Relaxed surfaces of Ru4ZnP2 (Pnma)

Miller indices refer to the conventional cell with roughly a = 16.5 Å, b = 3.9 Å, c = 6.0 Å. A slab's termination, or an adsorbate's site, needn't be the most stable one. Unless it was free, the lattice is the bulk crystal's, which may come from another functional.

A (100) slab with NH3 added as an adsorbate (H3NP16Ru32Zn8), relaxed in HSE06+D4 with the first 28 atoms held:
60
Lattice="3.8228 5.9564 0 -3.8228 5.9564 0 0 0 29.5884" pbc="T T F"
P 0.956 2.851 6.132
Zn -2.867 5.838 6.072
Zn 0.956 5.838 6.072
P 0.956 8.808 6.132
Ru -0.956 4.187 6.489
Ru -0.956 10.144 6.489
Ru -0.956 1.518 6.668
Ru -0.956 7.475 6.668
Ru 0.956 2.817 8.442
Ru 0.956 8.773 8.442
Ru -0.956 5.136 8.73
Ru 2.867 5.136 8.73
P -0.956 7.421 8.899
P 2.867 7.421 8.899
P -2.867 4.474 9.999
P 0.956 4.474 9.999
Ru -2.867 6.723 10.136
Ru 0.956 6.723 10.136
Ru -0.956 3.11 10.584
Ru -0.956 9.066 10.584
Zn -0.956 6.134 11.804
Zn 2.867 6.134 11.804
Ru -2.867 4.482 12.332
Ru 0.956 4.482 12.332
Ru 0.956 1.789 12.593
Ru 0.956 7.745 12.593
P -0.956 3.092 12.944
P -0.956 9.048 12.944
P -2.867 6.06 14.081
P 0.956 6.06 14.086
Ru -0.954 4.785 14.438
Ru 2.865 4.785 14.438
Ru -0.956 7.428 14.676
Ru 2.867 7.428 14.676
Zn 0.956 9.082 15.139
Zn 0.956 3.123 15.15
Ru -2.867 6.056 16.396
Ru 0.956 6.072 16.41
Ru -0.958 3.726 16.816
Ru -0.953 9.681 16.816
P -0.944 1.479 16.959
P -0.967 7.434 16.959
P 0.956 4.391 18.011
P 0.956 10.362 18.031
Ru 0.956 2.129 18.206
Ru 0.956 8.094 18.212
Ru -0.976 5.777 18.507
Ru 2.886 5.777 18.506
Zn -0.951 2.782 20.064
Zn -0.957 8.743 20.056
Ru -2.867 4.494 20.235
Ru 0.959 4.49 20.212
Ru 0.952 7.063 20.463
Ru -2.857 7.103 20.702
P -0.958 5.838 20.784
P 2.872 5.857 20.783
N 0.908 1.738 22.769
H 1.43 2.599 22.881
H -0.05 1.916 23.047
H -2.521 6.994 23.384
